Relaxed structures from a DFT study of gaseous Si(NMe2)4; name: tetrakis(dimethylamino)silane

They can include metastable forms and fragments. An ion may have rearranged or come apart. Learned potentials proposed many of the starting structures.

The neutral form of Si(NMe2)4 (8 C, 24 H, 4 N and 1 Si atoms, singlet), relaxed in ωB97X-D3(BJ):
37
pbc="F F F"
Si 0 0 0
C -1.864 -1.041 1.772
N -0.99 0.053 1.407
C -1.251 1.266 2.153
H -1.801 -1.253 2.856
H -1.578 -1.957 1.237
H -2.927 -0.827 1.539
H -2.303 1.6 2.048
H -0.6 2.079 1.802
H -1.064 1.12 3.235
C -0.389 0.282 -2.751
N -0.841 0.542 -1.401
C -1.887 1.539 -1.33
H -1.204 -0.138 -3.373
H -0.037 1.204 -3.257
H 0.44 -0.439 -2.746
H -2.751 1.251 -1.96
H -2.248 1.645 -0.299
H -1.544 2.535 -1.676
C 2.002 1.008 1.666
N 1.341 1.01 0.378
C 2.086 1.712 -0.645
H 2.107 2.035 2.066
H 3.022 0.576 1.609
H 1.425 0.418 2.392
H 1.511 1.753 -1.579
H 3.059 1.229 -0.863
H 2.297 2.753 -0.336
C -0.362 -2.556 -1.067
N 0.489 -1.605 -0.384
C 1.666 -2.209 0.202
H -0.682 -3.381 -0.399
H 0.161 -3.018 -1.927
H -1.265 -2.058 -1.446
H 2.316 -1.44 0.639
H 1.412 -2.936 1
H 2.255 -2.751 -0.562

The cation of Si(NMe2)4 (8 C, 24 H, 4 N and 1 Si atoms, charge +1, doublet), relaxed in ωB97X-D3(BJ):
37
pbc="F F F"
Si -0.087 -0.185 0.005
C 2.167 0.874 1.291
N 0.717 0.796 1.218
C 0.026 1.875 1.903
H 2.522 1.844 0.898
H 2.486 0.804 2.344
H 2.627 0.06 0.719
H 0.274 1.846 2.977
H -1.059 1.778 1.779
H 0.353 2.855 1.512
C 0.739 -2.232 -1.604
N 0.869 -1.537 -0.325
C 1.346 -2.396 0.756
H 0.317 -1.565 -2.371
H 0.079 -3.114 -1.523
H 1.726 -2.575 -1.96
H 0.701 -3.283 0.886
H 2.371 -2.746 0.548
H 1.363 -1.85 1.711
C -2.721 -0.564 -0.641
N -1.725 -0.307 0.396
C -2.129 -0.782 1.717
H -2.348 -0.252 -1.629
H -3.647 -0.001 -0.436
H -2.979 -1.636 -0.702
H -1.326 -0.623 2.453
H -3.021 -0.236 2.068
H -2.369 -1.86 1.707
C -0.774 2.135 -1.405
N 0.106 0.985 -1.285
C 1.356 1.111 -2.017
H -1.065 2.267 -2.461
H -0.253 3.055 -1.085
H -1.674 1.997 -0.796
H 1.988 0.23 -1.856
H 1.902 2.016 -1.698
H 1.142 1.213 -3.094
